Relaxed structures: I4/mmm TiAl3(001) on Fm-3m TiC(100)

5 cells of TiAl3(001) on 8 of TiC(100), with [2-10] along [001]; the film is strained by +1.4% and +1.4% in the plane and −0.6% along its normal. The learned potential PET-MAD placed the film on the substrate, for up to three pairs of terminations. DFT then relaxed up to 6 Å on each side of the interface, with the rest of the substrate held and the rest of the film rigid, and the same atoms of each slab alone.

The interface (45 Al, 48 C and 63 Ti atoms), relaxed in r2SCAN+rVV10:
156
Lattice="6.1178 6.1178 0 -6.1178 6.1178 0 0 0 38.4" pbc="T T F"
C -0.001 0 7.45
C -3.06 3.059 7.45
C -0.001 3.059 7.45
C 3.058 3.059 7.45
C -3.06 6.118 7.45
C -0.001 6.118 7.45
C 3.058 6.118 7.45
C -0.001 9.177 7.45
Ti -1.531 1.53 7.551
Ti 1.528 1.53 7.551
Ti -4.59 4.589 7.551
Ti -1.531 4.589 7.551
Ti 1.528 4.589 7.551
Ti 4.587 4.589 7.551
Ti -1.531 7.648 7.551
Ti 1.528 7.648 7.551
Ti -0.001 0.002 9.64
C 1.528 1.529 9.624
Ti -3.06 3.061 9.64
Ti -0.001 3.061 9.64
Ti 3.058 3.061 9.64
C -1.531 4.588 9.624
C 1.528 4.588 9.624
C 4.587 4.588 9.624
Ti -3.06 6.12 9.64
Ti -0.001 6.12 9.64
Ti 3.058 6.12 9.64
C -1.531 7.647 9.624
C 1.528 7.647 9.624
C 4.587 7.647 9.624
Ti -0.001 9.178 9.64
C 1.528 10.706 9.624
C 0 -0.001 11.777
Ti -1.53 1.532 11.785
Ti 1.528 1.532 11.785
C -3.059 3.058 11.777
C 0 3.058 11.777
C 3.059 3.058 11.777
Ti -4.589 4.591 11.785
Ti -1.53 4.591 11.785
Ti 1.528 4.591 11.785
Ti 4.587 4.591 11.785
C -3.059 6.117 11.777
C 0 6.117 11.777
C 3.058 6.117 11.777
Ti -1.53 7.65 11.785
Ti 1.528 7.649 11.785
C 0 9.176 11.777
Ti -3.054 3.062 13.924
Ti -0.002 3.066 13.924
Ti 3.066 3.071 13.925
C -1.53 4.589 13.938
Ti -3.058 6.113 13.924
Ti -0.007 6.117 13.924
Ti 3.069 6.111 13.925
Ti -0.012 9.185 13.925
Ti -0.008 12.225 13.925
C -1.525 1.526 13.95
C 1.529 1.531 13.961
C 1.533 4.595 13.95
C 4.587 4.59 13.957
C 1.529 7.648 13.961
C -1.535 7.653 13.95
C 1.524 10.702 13.95
Ti 1.529 1.53 15.988
Ti -1.53 4.589 16.044
Ti 1.529 7.648 15.988
Ti -1.508 1.527 16.08
C 0.029 3.064 16.105
C 3.048 3.056 16.131
Ti 1.532 4.611 16.08
Ti 4.588 4.589 16.078
C -6.109 6.123 16.131
C -3.089 6.114 16.105
C -0.005 6.148 16.105
C 3.054 6.128 16.131
Ti -1.552 7.652 16.08
C 3.063 9.148 16.105
C 0.003 9.168 16.131
Ti 1.525 10.685 16.08
Ti -2.958 3.037 18.158
Ti 3.068 3.089 18.184
Ti 0.022 3.161 18.158
C -1.53 4.589 18.154
Ti -3.083 6.018 18.158
Ti -0.102 6.142 18.158
Ti 3.087 6.109 18.185
Ti -0.03 9.188 18.185
Ti -0.011 12.207 18.185
C 4.588 4.59 18.348
C -1.458 1.548 18.399
C 1.512 4.661 18.399
C -1.602 7.631 18.399
C 1.546 10.635 18.398
C 1.529 1.531 19.035
C 1.529 7.649 19.035
Al -1.53 4.59 20.213
Ti -0.566 1.95 20.421
Ti 1.11 5.554 20.421
Ti -2.494 7.231 20.421
Ti 1.947 9.745 20.42
Ti 4.589 4.591 20.456
Al 1.941 3.106 20.591
Al -5.002 6.075 20.593
Al 3.103 7.237 20.591
Al -0.046 8.062 20.592
Al -2.191 2.797 22.597
Al 0.264 3.93 22.597
Al 2.729 5.151 22.623
Al -3.324 5.251 22.597
Al -0.869 6.384 22.597
Al 5.148 6.45 22.623
Al -2.09 8.85 22.622
Al 0.329 10.148 22.623
Al 1.529 1.532 22.715
Al 1.529 7.649 22.714
Al -0.33 2.149 24.735
Ti 2.14 3.351 24.735
Ti -1.53 4.591 24.72
Al 4.588 4.591 24.706
Ti -5.199 5.83 24.735
Al 0.912 5.791 24.735
Al -2.73 7.033 24.735
Ti 3.348 7.039 24.735
Ti -0.29 8.26 24.735
Al 2.146 9.508 24.735
Al 1.528 1.531 26.844
Al -2.142 2.754 26.844
Al 0.307 3.979 26.845
Al -3.363 5.203 26.845
Al 2.752 5.201 26.844
Al -0.919 6.425 26.844
Al 5.202 6.426 26.845
Al 1.531 7.65 26.845
Al -2.14 8.874 26.845
Al 0.305 10.096 26.844
Al 2.138 3.368 28.915
Al -1.533 4.592 28.915
Al -5.204 5.815 28.915
Al 3.361 7.039 28.915
Al -0.309 8.262 28.915
Ti -0.309 2.143 28.981
Ti 4.585 4.591 28.981
Ti 0.915 5.814 28.981
Ti -2.756 7.038 28.981
Ti 2.138 9.485 28.981
Al 1.524 1.535 30.995
Al -2.147 2.758 30.995
Al 0.303 3.979 30.995
Al -3.368 5.203 30.995
Al 2.747 5.205 30.995
Al -0.924 6.429 30.995
Al 5.197 6.426 30.995
Al 1.526 7.65 30.995
Al -2.144 8.874 30.995
Al 0.3 10.1 30.995

The strained slab of I4/mmm TiAl3(001) alone (45 Al and 15 Ti atoms), relaxed in r2SCAN+rVV10:
60
Lattice="6.1178 6.1178 0 -6.1178 6.1178 0 0 0 24" pbc="T T F"
Al 2.142 3.369 6.724
Al -1.529 4.592 6.724
Al -5.199 5.816 6.724
Al 3.366 7.039 6.723
Al -0.305 8.263 6.724
Ti -0.305 2.145 6.809
Ti 4.589 4.592 6.809
Ti 0.918 5.816 6.809
Ti -2.752 7.039 6.809
Ti 2.142 9.487 6.809
Al 1.531 1.534 8.886
Al -2.14 2.757 8.886
Al 0.307 3.981 8.886
Al -3.363 5.205 8.887
Al 2.755 5.205 8.886
Al -0.916 6.429 8.886
Al 5.202 6.428 8.886
Al 1.531 7.652 8.886
Al -2.14 8.875 8.886
Al 0.307 10.099 8.886
Al -0.304 2.147 10.988
Ti 2.143 3.37 11.04
Ti -1.527 4.594 11.04
Al 4.59 4.594 10.988
Ti -5.198 5.817 11.04
Al 0.92 5.817 10.988
Al -2.751 7.041 10.988
Ti 3.367 7.041 11.04
Ti -0.304 8.264 11.04
Al 2.143 9.488 10.988
Al 1.531 1.534 13.128
Al -2.139 2.758 13.128
Al 0.31 3.983 13.129
Al -3.36 5.206 13.129
Al 2.755 5.205 13.128
Al -0.916 6.429 13.128
Al 5.205 6.43 13.129
Al 1.534 7.654 13.129
Al -2.137 8.877 13.129
Al 0.308 10.099 13.128
Al 2.141 3.372 15.199
Al -1.53 4.595 15.199
Al -5.201 5.819 15.199
Al 3.364 7.042 15.199
Al -0.306 8.266 15.199
Ti -0.306 2.147 15.266
Ti 4.589 4.594 15.266
Ti 0.918 5.818 15.266
Ti -2.753 7.041 15.266
Ti 2.141 9.488 15.266
Al 1.527 1.538 17.28
Al -2.144 2.762 17.28
Al 0.306 3.983 17.279
Al -3.365 5.206 17.279
Al 2.75 5.209 17.28
Al -0.921 6.432 17.28
Al 5.2 6.43 17.279
Al 1.53 7.654 17.279
Al -2.141 8.877 17.279
Al 0.303 10.103 17.28

The interface (45 Al, 48 C and 63 Ti atoms), relaxed in r2SCAN+rVV10:
156
Lattice="6.1178 6.1178 0 -6.1178 6.1178 0 0 0 38.4" pbc="T T F"
C -0.001 0 7.454
C -3.06 3.059 7.454
C -0.001 3.059 7.454
C 3.058 3.059 7.454
C -3.06 6.118 7.454
C -0.001 6.118 7.454
C 3.058 6.118 7.454
C -0.001 9.177 7.454
Ti -1.531 1.53 7.555
Ti 1.528 1.53 7.555
Ti -4.59 4.589 7.555
Ti -1.531 4.589 7.555
Ti 1.528 4.589 7.555
Ti 4.587 4.589 7.555
Ti -1.531 7.648 7.555
Ti 1.528 7.648 7.555
Ti -0.001 0.002 9.644
C 1.528 1.529 9.628
Ti -3.06 3.061 9.644
Ti -0.001 3.061 9.644
Ti 3.058 3.061 9.644
C -1.531 4.588 9.628
C 1.528 4.588 9.628
C 4.587 4.588 9.628
Ti -3.06 6.12 9.644
Ti -0.001 6.12 9.644
Ti 3.058 6.12 9.644
C -1.531 7.647 9.628
C 1.528 7.647 9.628
C 4.587 7.647 9.628
Ti -0.001 9.178 9.644
C 1.528 10.706 9.628
C 0 -0.001 11.781
Ti -1.53 1.532 11.789
Ti 1.528 1.532 11.789
C -3.059 3.058 11.781
C 0 3.058 11.781
C 3.059 3.058 11.781
Ti -4.589 4.591 11.789
Ti -1.53 4.591 11.789
Ti 1.528 4.591 11.789
Ti 4.587 4.591 11.789
C -3.059 6.117 11.781
C 0 6.117 11.781
C 3.058 6.117 11.781
Ti -1.53 7.65 11.789
Ti 1.528 7.649 11.789
C 0 9.176 11.781
C -1.53 1.53 13.95
Ti -3.062 3.062 13.925
Ti -0.006 3.054 13.922
C -4.589 4.589 13.949
Ti -6.116 6.117 13.924
Ti -3.061 6.116 13.925
Ti -0.006 6.124 13.922
Ti 3.064 6.124 13.922
C -1.53 7.648 13.95
Ti -3.054 9.172 13.922
Ti 0.001 9.18 13.924
C 1.529 1.53 13.963
C -1.531 4.589 13.963
C 1.529 4.589 13.969
C 4.588 4.59 13.963
C 1.528 7.649 13.963
Ti 1.528 1.534 16.047
Ti -1.526 4.59 16.047
Ti 1.529 4.589 16.017
Ti 4.583 4.589 16.047
Ti 1.529 7.644 16.047
C 0.003 0.009 16.113
Ti -1.53 1.53 16.059
C 0.002 3.07 16.13
C 3.047 3.063 16.13
Ti -4.589 4.589 16.068
C -3.052 6.114 16.113
C 0.01 6.115 16.13
C 3.055 6.108 16.13
Ti -1.53 7.648 16.059
C -0.009 9.182 16.113
C 3.054 9.169 16.113
Ti -0.068 3.063 18.16
Ti -3.023 6.073 18.151
Ti 3.125 6.116 18.16
Ti -6.074 6.156 18.151
Ti 0.002 6.185 18.16
Ti -3.063 9.11 18.16
Ti 3.013 9.14 18.151
Ti -0.038 9.223 18.151
C -1.531 1.53 18.3
C -4.589 4.589 18.314
C -1.53 7.648 18.3
C 1.526 1.534 18.519
C -1.526 4.592 18.517
C 4.583 4.587 18.518
C 1.531 7.644 18.519
C 1.529 4.589 18.875
Al -1.532 1.531 20.318
Al -1.531 7.648 20.318
Al 1.203 2.732 20.408
Al 3.385 4.265 20.408
Al -0.332 4.913 20.408
Al 1.851 6.446 20.408
Al -2.783 4.153 20.485
Al -4.155 6.398 20.484
Al 1.091 8.897 20.484
Al -0.282 11.143 20.484
Ti -0.903 3.324 22.402
Ti 3.957 5.855 22.402
Ti 0.261 7.019 22.402
Ti -3.325 8.277 22.402
Al 0.317 0.906 22.52
Al 1.527 4.589 22.537
Al -2.156 5.799 22.52
Al 2.736 8.272 22.521
Al -0.908 9.497 22.521
Ti 1.527 10.707 22.546
Al 0.917 2.759 24.57
Al -2.749 3.976 24.591
Al 3.357 3.98 24.57
Al -0.304 5.199 24.57
Al -3.978 6.432 24.591
Al 2.136 6.42 24.57
Al -1.532 7.648 24.577
Al 4.586 7.648 24.577
Al 0.914 8.864 24.591
Al -0.316 11.32 24.591
Ti 0.304 0.918 26.665
Al -0.922 3.366 26.73
Ti 1.527 4.589 26.665
Ti -2.143 5.813 26.665
Al 3.972 5.813 26.73
Al 0.302 7.036 26.73
Al -3.369 8.26 26.73
Ti 2.751 8.26 26.665
Ti -0.92 9.484 26.665
Al 1.525 10.707 26.73
Al 0.912 2.753 28.86
Al -2.758 3.976 28.86
Al 3.361 3.977 28.861
Al -0.31 5.201 28.861
Al -3.98 6.424 28.861
Al 2.136 6.423 28.86
Al -1.535 7.647 28.86
Al 4.585 7.648 28.861
Al 0.914 8.871 28.861
Al -0.311 11.318 28.86
Ti -0.926 3.362 30.892
Ti 3.969 5.809 30.892
Ti 0.298 7.033 30.892
Ti -3.373 8.257 30.892
Ti 1.522 10.704 30.892
Al 0.3 0.914 31.002
Al 1.524 4.585 31.002
Al -2.147 5.808 31.002
Al 2.747 8.255 31.002
Al -0.923 9.479 31.002

The strained slab of I4/mmm TiAl3(001) alone (45 Al and 15 Ti atoms), relaxed in r2SCAN+rVV10:
60
Lattice="6.1178 6.1178 0 -6.1178 6.1178 0 0 0 24" pbc="T T F"
Al -1.53 1.529 6.736
Al 0.917 2.753 6.736
Al -2.754 3.977 6.735
Al 3.364 3.976 6.736
Al -0.306 5.2 6.735
Al -3.977 6.423 6.736
Al 2.14 6.424 6.736
Al -1.53 7.648 6.736
Al 0.917 8.871 6.736
Al -0.307 11.318 6.736
Ti -0.919 3.365 8.707
Ti -4.589 4.589 8.707
Ti 3.976 5.812 8.707
Ti 0.305 7.036 8.707
Ti -3.366 8.259 8.707
Al 0.305 0.918 8.823
Al 1.529 4.589 8.823
Al -2.142 5.812 8.823
Al 2.752 8.259 8.823
Al -0.919 9.483 8.823
Al -1.531 1.53 10.861
Al 0.917 2.755 10.861
Al -2.754 3.978 10.861
Al 3.363 3.978 10.861
Al -0.307 5.201 10.861
Al -3.978 6.425 10.861
Al 2.14 6.425 10.861
Al -1.531 7.649 10.861
Al 0.916 8.872 10.861
Al -0.307 11.32 10.861
Ti 0.305 0.92 12.946
Ti 1.529 4.591 12.946
Ti -2.142 5.815 12.946
Ti 2.752 8.262 12.946
Ti -0.918 9.485 12.946
Al -0.921 3.367 13.011
Al -4.591 4.591 13.011
Al 3.974 5.814 13.011
Al 0.303 7.038 13.011
Al -3.368 8.262 13.011
Al -1.532 1.532 15.142
Al 0.914 2.754 15.142
Al -2.757 3.978 15.142
Al 3.362 3.979 15.142
Al -0.308 5.202 15.142
Al -3.979 6.426 15.142
Al 2.137 6.425 15.142
Al -1.533 7.649 15.142
Al 0.915 8.873 15.142
Al -0.31 11.319 15.142
Ti -0.924 3.364 17.173
Ti 3.97 5.811 17.173
Ti 0.299 7.035 17.173
Ti -3.371 8.258 17.173
Ti 1.523 10.705 17.173
Al 0.301 0.916 17.283
Al 1.525 4.586 17.283
Al -2.146 5.81 17.283
Al 2.749 8.257 17.283
Al -0.922 9.481 17.283
